Relaxed crystal structures

Rb2LiVCl6 (P-3m1), relaxed in r2SCAN+rVV10:
{"group": "P-3m1", "cell": {"a": 6.919, "c": 5.929}, "sites": [["Rb", "2d", "1/3", "2/3", 0.2534], ["Li", "1a", 0, 0, 0], ["V", "1b", 0, 0, 0.5], ["Cl", "6i", 0.1613, 0.8387, 0.7356]]}

Rb2AgFeCl6 (Fm-3m), relaxed in r2SCAN+U:
{"group": "Fm-3m", "cell": {"a": 10.152}, "sites": [["Rb", "8c", 0.25, 0.25, 0.25], ["Fe", "4a", 0, 0, 0], ["Ag", "4b", 0.5, 0.5, 0.5], ["Cl", "24e", 0.2369, 0, 0]]}

Rb2AgCoCl6 (Fm-3m), relaxed in r2SCAN+rVV10:
{"group": "Fm-3m", "cell": {"a": 9.814}, "sites": [["Rb", "8c", 0.25, 0.25, 0.25], ["Ag", "4a", 0, 0, 0], ["Co", "4b", 0.5, 0.5, 0.5], ["Cl", "24e", 0.2681, 0, 0]]}

Rb2CuFeCl6 (I4/mmm), relaxed in r2SCANh:
{"group": "I4/mmm", "cell": {"a": 6.936, "c": 9.973}, "sites": [["Rb", "4d", 0, 0.5, 0.25], ["Fe", "2a", 0, 0, 0], ["Cu", "2b", 0, 0, 0.5], ["Cl", "4e", 0, 0, 0.2399], ["Cl", "8h", 0.2464, 0.2464, 0]]}
